Relaxed structures: I-42d AgGaTe2(103) on C2/m AlNbO4(001)

1 cell of AgGaTe2(103) on 3 of AlNbO4(001), with [010] along [1-10]; the film is strained by +0.4% and −4.4% in the plane and +1.7% along its normal. The learned potential PET-MAD placed the film on the substrate, for up to three pairs of terminations. DFT then relaxed up to 6 Å on each side of the interface, with the rest of the substrate held and the rest of the film rigid, and the same atoms of each slab alone.

The interface (14 Ag, 18 Al, 14 Ga, 18 Nb, 72 O and 28 Te atoms), relaxed in r2SCAN+rVV10:
164
Lattice="1.8774 6.0536 0 -9.3872 6.0536 0 0 0 57.6" pbc="T T F"
O -1.879 2.042 7.152
O -7.511 8.096 7.152
O -3.756 8.096 7.152
O -3.755 4.274 7.286
O 0 4.274 7.286
O -5.632 10.327 7.286
O -5.632 5.829 7.409
O -1.877 5.829 7.409
O -7.51 11.882 7.409
Al -5.632 3.841 7.533
Al -1.877 3.841 7.533
Al -7.509 9.894 7.533
Nb -7.51 6.357 7.8
Nb -3.755 6.357 7.8
Nb -0.001 6.357 7.8
O -5.633 3.739 9.323
O -1.879 3.739 9.323
O -7.511 9.792 9.323
O -7.511 6.489 9.588
O -3.756 6.489 9.588
O -0.001 6.489 9.588
Nb -5.635 3.883 11.105
Nb -1.88 3.883 11.105
Nb -7.513 9.937 11.105
O -3.756 4.408 11.304
O -0.002 4.408 11.304
O -5.634 10.462 11.304
Al -7.51 6.345 11.439
Al -3.755 6.345 11.439
Al 0 6.345 11.439
O -1.879 2.115 11.694
O -5.632 6.001 11.662
O -1.877 6.001 11.662
O -7.511 8.168 11.694
O -3.756 8.168 11.694
O -7.509 12.054 11.662
O -5.632 4.049 13.388
O -1.877 4.049 13.388
O -7.51 6.227 13.419
O -3.755 6.227 13.419
O 0 6.227 13.419
O -7.51 10.103 13.388
Al -5.632 5.876 13.63
Al -1.877 5.876 13.63
Al -7.51 11.929 13.63
O 0 1.758 13.798
O -5.632 7.811 13.798
O -1.877 7.811 13.798
Nb -1.877 2.283 14.005
Nb -7.51 8.337 14.005
Nb -3.755 8.337 14.005
O -5.632 5.721 15.456
O -1.877 5.721 15.456
O -7.51 11.775 15.456
O -1.877 2.424 15.792
O -7.51 8.478 15.792
O -3.755 8.478 15.792
Nb -5.632 5.863 17.244
Nb -1.877 5.863 17.244
Nb -7.51 11.916 17.244
O -7.51 6.388 17.45
O -3.755 6.388 17.45
O 0 6.388 17.45
Al -1.877 2.27 17.618
Al -7.51 8.323 17.618
Al -3.755 8.323 17.618
O 0 1.919 17.829
O -5.632 7.973 17.829
O -1.877 7.973 17.829
O -5.632 4.097 17.86
O -1.877 4.097 17.86
O -7.51 10.15 17.86
O -5.631 6.038 19.546
O -1.878 6.033 19.55
O -7.511 12.09 19.548
O -1.875 2.147 19.59
O -7.514 8.203 19.589
O -3.754 8.196 19.591
Al -0.001 1.801 19.83
Al -5.635 7.856 19.825
Al -1.874 7.852 19.82
O -3.752 3.727 19.925
O -5.63 9.793 19.934
O -0.006 3.737 19.96
Nb -5.63 4.258 20.123
Nb -1.883 4.26 20.145
Nb -7.509 10.315 20.139
O -0.007 1.668 21.683
O -5.66 7.745 21.669
O -1.839 7.713 21.675
O -5.595 4.374 21.901
O -1.928 4.411 21.93
O -7.501 10.456 21.915
Nb -0.003 1.791 23.477
Nb -5.648 7.846 23.465
Nb -1.872 7.841 23.464
Al -5.694 4.278 23.685
Al -1.831 4.307 23.719
O -3.742 8.389 23.73
Al -7.514 10.355 23.711
O -1.886 2.352 23.84
O -7.52 8.385 23.841
O 0.003 3.905 23.919
O -5.644 9.939 23.935
O -5.675 6.067 23.981
O -0.009 0.041 24.077
O -3.764 3.902 24.07
O -1.878 6.107 24.121
Ag -3.885 4.8 26.29
Te -4.949 7.235 26.711
Te 0.158 2.145 27.077
Ag -7.303 6.407 27.792
Te -3.63 3.137 28.444
Ga -1.743 1.412 28.513
Ga -4.179 8.219 28.929
Te -5.687 10.313 29.441
Ag -8.204 8.98 29.496
Te -0.055 5.524 30.195
Ag -2.585 4.481 30.617
Te -4.238 6.636 31.023
Ga -6.633 5.651 31.47
Te -8.175 7.711 31.937
Ga -1.205 0.789 32.357
Te -2.64 2.896 32.876
Ag -3.299 7.941 33.217
Te -4.715 10.249 33.657
Ag -7.164 9.083 34.084
Te 0.633 5.238 34.439
Ga -1.727 4.243 34.94
Te -3.276 6.275 35.389
Ga -5.693 5.407 35.809
Te -7.128 7.514 36.328
Ag -0.277 0.452 36.669
Te -1.694 2.759 37.109
Ag -2.265 7.647 37.536
Te -5.733 3.802 37.891
Ga -6.215 8.86 38.392
Te -7.764 10.893 38.84
Ga -0.794 3.971 39.261
Te -2.229 6.078 39.779
Ag -4.766 5.069 40.12
Te -6.182 7.377 40.561
Ag -8.631 6.211 40.988
Te -0.834 2.366 41.343
Ga -1.316 7.424 41.844
Te -4.743 3.403 42.292
Ga -5.282 8.588 42.713
Te -6.718 10.695 43.231
Ag 0.133 3.634 43.572
Te -1.283 5.941 44.013
Ag -3.732 4.775 44.44
Te -5.346 6.989 44.838
Ga -7.725 5.983 45.294
Te 0.16 2.013 45.767
Ga -0.346 7.143 46.184
Te -3.861 3.123 46.621
Ag -4.493 8.136 47.248
Te -5.938 10.519 47.43
Ag 0.942 3.274 48.128
Ga -2.961 5.021 48.108
Te -0.507 5.693 48.362
Ga -7.031 6.288 49.111
Te -4.466 6.545 49.531
Te -8.433 7.818 50.416

The strained slab of I-42d AgGaTe2(103) alone (14 Ag, 14 Ga and 28 Te atoms), relaxed in r2SCAN+rVV10:
56
Lattice="1.8774 6.0536 0 -9.3872 6.0536 0 0 0 38.4" pbc="T T F"
Te -4.839 7.544 7.223
Te 0.313 2.068 7.808
Ag -4.213 5.144 8.044
Ag -7.007 6.386 8.478
Ga -1.55 1.378 9.279
Te -3.559 2.996 9.425
Ga -4.191 8.201 9.619
Te -5.627 10.347 10.167
Ag -8.169 8.972 10.251
Te 0.001 5.505 10.973
Ag -2.548 4.576 11.46
Te -4.259 6.682 11.772
Ga -6.617 5.64 12.242
Te -8.139 7.712 12.71
Ga -1.169 0.79 13.131
Te -2.604 2.898 13.649
Ag -3.263 7.943 13.99
Te -4.679 10.25 14.43
Ag -7.128 9.084 14.857
Te 0.669 5.239 15.213
Ga -1.691 4.244 15.713
Te -3.24 6.276 16.162
Ga -5.657 5.408 16.582
Te -7.092 7.515 17.101
Ag -0.241 0.453 17.442
Te -1.658 2.76 17.882
Ag -2.229 7.648 18.309
Te -5.696 3.803 18.664
Ga -6.179 8.861 19.165
Te -7.728 10.894 19.614
Ga -0.758 3.972 20.034
Te -2.193 6.079 20.553
Ag -4.729 5.071 20.894
Te -6.146 7.378 21.334
Ag -8.595 6.212 21.761
Te -0.797 2.367 22.116
Ga -1.28 7.425 22.617
Te -4.706 3.404 23.066
Ga -5.246 8.589 23.486
Te -6.681 10.697 24.005
Ag 0.17 3.635 24.346
Te -1.247 5.942 24.786
Ag -3.696 4.776 25.213
Te -5.31 6.99 25.611
Ga -7.689 5.984 26.067
Te 0.196 2.014 26.54
Ga -0.31 7.144 26.957
Te -3.824 3.125 27.394
Ag -4.457 8.138 28.021
Te -5.902 10.52 28.203
Ag 0.978 3.275 28.902
Ga -2.925 5.022 28.881
Te -0.471 5.694 29.135
Ga -6.995 6.29 29.884
Te -4.43 6.546 30.305
Te -8.397 7.819 31.189

The interface (14 Ag, 18 Al, 14 Ga, 18 Nb, 72 O and 28 Te atoms), relaxed in r2SCAN+rVV10:
164
Lattice="1.8774 6.0536 0 -9.3872 6.0536 0 0 0 57.6" pbc="T T F"
O -1.879 2.042 7.211
O -7.511 8.096 7.211
O -3.756 8.096 7.211
O -3.755 4.274 7.344
O 0 4.274 7.344
O -5.632 10.327 7.344
O -5.632 5.829 7.467
O -1.877 5.829 7.467
O -7.51 11.882 7.467
Al -5.632 3.841 7.591
Al -1.877 3.841 7.591
Al -7.509 9.894 7.591
Nb -7.51 6.357 7.858
Nb -3.755 6.357 7.858
Nb -0.001 6.357 7.858
O -5.633 3.739 9.381
O -1.879 3.739 9.381
O -7.511 9.792 9.381
O -7.511 6.489 9.646
O -3.756 6.489 9.646
O -0.001 6.489 9.646
Nb -5.635 3.883 11.164
Nb -1.88 3.883 11.164
Nb -7.513 9.937 11.164
O -3.756 4.408 11.362
O -0.002 4.408 11.362
O -5.634 10.462 11.362
Al -7.51 6.345 11.497
Al -3.755 6.345 11.497
Al 0 6.345 11.497
O -5.632 6.001 11.72
O -1.877 6.001 11.72
O -7.509 12.054 11.72
O -1.879 2.115 11.752
O -7.511 8.168 11.752
O -3.756 8.168 11.752
O -5.632 4.049 13.446
O -1.877 4.049 13.446
O -7.51 10.103 13.446
O -7.51 6.227 13.478
O -3.755 6.227 13.478
O 0 6.227 13.478
Al -5.632 5.876 13.688
Al -1.877 5.876 13.688
Al -7.51 11.929 13.688
O 0 1.758 13.856
O -5.632 7.811 13.856
O -1.877 7.811 13.856
Nb -1.877 2.283 14.063
Nb -7.51 8.337 14.063
Nb -3.755 8.337 14.063
O -5.632 5.721 15.514
O -1.877 5.721 15.514
O -7.51 11.775 15.514
O -1.877 2.424 15.85
O -7.51 8.478 15.85
O -3.755 8.478 15.85
Nb -5.632 5.863 17.302
Nb -1.877 5.863 17.302
Nb -7.51 11.916 17.302
O -7.51 6.388 17.508
O -3.755 6.388 17.508
O 0 6.388 17.508
Al -1.877 2.27 17.677
Al -7.51 8.323 17.677
Al -3.755 8.323 17.677
O 0 1.919 17.887
O -5.632 4.097 17.918
O -1.877 4.097 17.918
O -5.632 7.973 17.887
O -1.877 7.973 17.887
O -7.51 10.15 17.918
O -1.877 2.153 19.647
O -5.635 6.035 19.6
O -1.873 6.033 19.613
O -7.51 8.201 19.648
O -3.754 8.204 19.639
O -7.511 12.088 19.6
Al -0.002 1.803 19.871
Al -5.631 7.855 19.87
Al -1.876 7.859 19.861
O -3.755 3.748 20.001
O 0.003 3.735 20.013
O -5.633 9.785 19.996
Nb -5.633 4.262 20.196
Nb -1.876 4.264 20.227
Nb -7.508 10.316 20.199
O 0 1.645 21.715
O -5.613 7.703 21.715
O -1.889 7.745 21.693
O -5.658 4.406 21.978
O -1.866 4.383 22.01
O -7.488 10.47 21.981
Nb 0.003 1.79 23.501
Nb -5.624 7.83 23.504
Nb -1.873 7.878 23.478
Al -5.642 4.301 23.771
Al -1.861 4.303 23.843
Al -7.495 10.357 23.774
O -1.87 2.329 23.875
O -7.497 8.354 23.86
O -3.76 8.37 23.908
O -3.781 3.89 23.993
O 0.039 3.863 24.024
O -5.633 9.923 24.041
O -1.853 6.137 24.082
O 0.002 0.054 24.179
O -5.639 6.097 24.172
Te -2.27 4.524 26.818
Te -7.425 9.334 27.263
Ga -0.036 4.841 27.793
Te -3.752 7.784 28.379
Ga -5.328 9.781 28.708
Ag -3.133 2.836 28.79
Te 0.445 6.771 29.454
Ag -8.326 8.076 29.54
Te -6.869 5.778 30.21
Ga -4.359 6.559 30.638
Te -2.859 4.503 31.076
Ga -0.456 5.451 31.531
Te 0.99 3.329 32.004
Ag -5.842 10.382 32.376
Te -4.426 8.075 32.816
Ag -3.854 3.187 33.244
Te -0.387 7.032 33.599
Ga 0.096 1.974 34.099
Te -7.742 5.995 34.548
Ga -5.325 6.864 34.969
Te -3.89 4.756 35.487
Ag -1.354 5.765 35.828
Te 0.063 3.457 36.268
Ag -6.876 10.677 36.696
Te -5.286 8.468 37.051
Ga -4.803 3.41 37.551
Te -1.377 7.431 38
Ga -0.837 2.246 38.421
Te -8.789 6.192 38.939
Ag -6.253 7.201 39.28
Te -4.836 4.893 39.72
Ag -2.387 6.059 40.148
Te -0.798 3.851 40.503
Ga -7.825 10.9 41.003
Te -6.276 8.867 41.452
Ga -3.859 9.736 41.873
Te -2.424 7.628 42.391
Ag -1.765 2.583 42.732
Te -0.348 0.276 43.172
Ag -7.286 7.495 43.599
Te -5.697 5.287 43.954
Ga -3.336 6.282 44.455
Te -1.788 4.25 44.904
Ga 0.629 5.167 45.344
Te -7.367 9.062 45.838
Ag -4.792 9.916 46.115
Te -3.158 7.762 46.627
Ag -2.627 3.233 47.338
Te 0.677 6.793 47.417
Ga -8.18 7.749 47.98
Te -6.535 5.679 48.192
Ga -3.955 5.963 48.305
Ag -0.056 4.807 49.132
Ag -6.439 10.278 49.52
Te -2.743 4.418 49.822
Te -8.333 8.677 50.383

The strained slab of I-42d AgGaTe2(103) alone (14 Ag, 14 Ga and 28 Te atoms), relaxed in r2SCAN+rVV10:
56
Lattice="1.8774 6.0536 0 -9.3872 6.0536 0 0 0 38.4" pbc="T T F"
Te -2.057 4.283 7.216
Te -7.394 9.279 8.116
Ga -0.05 4.791 8.518
Te -3.623 7.861 9.255
Ag -2.992 3.079 9.472
Ga -5.306 9.764 9.532
Te 0.355 6.748 10.18
Ag -8.407 7.994 10.348
Te -6.833 5.777 11.003
Ga -4.324 6.57 11.434
Te -2.836 4.5 11.865
Ga -0.432 5.452 12.313
Te 1.002 3.317 12.783
Ag -5.827 10.38 13.168
Te -4.411 8.073 13.608
Ag -3.839 3.185 14.035
Te -0.372 7.03 14.39
Ga 0.111 1.972 14.891
Te -7.728 5.993 15.34
Ga -5.31 6.862 15.76
Te -3.875 4.755 16.279
Ag -1.339 5.763 16.62
Te 0.077 3.455 17.06
Ag -6.861 10.675 17.487
Te -5.271 8.467 17.842
Ga -4.788 3.408 18.343
Te -1.362 7.429 18.792
Ga -0.822 2.244 19.212
Te -8.774 6.191 19.731
Ag -6.238 7.199 20.072
Te -4.822 4.891 20.512
Ag -2.373 6.057 20.939
Te -0.783 3.849 21.294
Ga -7.81 10.898 21.795
Te -6.261 8.865 22.244
Ga -3.844 9.734 22.664
Te -2.409 7.627 23.183
Ag -1.75 2.581 23.524
Te -0.333 0.274 23.964
Ag -7.272 7.493 24.391
Te -5.682 5.285 24.746
Ga -3.322 6.28 25.247
Te -1.773 4.248 25.695
Ga 0.644 5.165 26.136
Te -7.352 9.06 26.629
Ag -4.777 9.914 26.907
Te -3.144 7.761 27.419
Ag -2.612 3.231 28.13
Te 0.692 6.791 28.209
Ga -8.165 7.747 28.771
Te -6.521 5.678 28.983
Ga -3.94 5.961 29.097
Ag -0.041 4.805 29.924
Ag -6.424 10.276 30.312
Te -2.728 4.416 30.614
Te -8.319 8.675 31.175
